Relaxed point defects in Y5Pd2Bi (I4/mcm)

Each is one defect in a periodic cell, named by the atoms that it adds and removes. Nearby atoms may have rearranged, and its site needn't be the most stable one. Unless it was free, the lattice is the bulk crystal's, which may come from another functional.

One interstitial H atom (Bi2HPd4Y10), relaxed in r2SCAN with the lattice free:
17
Lattice="-7.8381 0 0 0 -7.8381 0 11.7571 11.7571 6.8557" pbc="T T T"
Pd -2.836 -6.773 0.017
Y -3.913 -3.932 0.006
Pd -4.991 -1.09 0.017
Y 0.006 -0.013 0.006
Y 1.207 -2.731 1.913
Y -2.704 -1.222 1.934
Y 2.716 1.196 1.934
Y -1.195 2.705 1.913
Bi 0.006 -0.013 3.434
H 3.925 -0.013 3.434
Bi 3.925 3.906 3.434
Y 5.134 1.196 4.934
Y 2.716 6.616 4.934
Y 1.207 2.705 4.954
Y 6.643 5.107 4.954
Pd 5.002 6.748 6.851
Pd 10.685 8.903 6.851
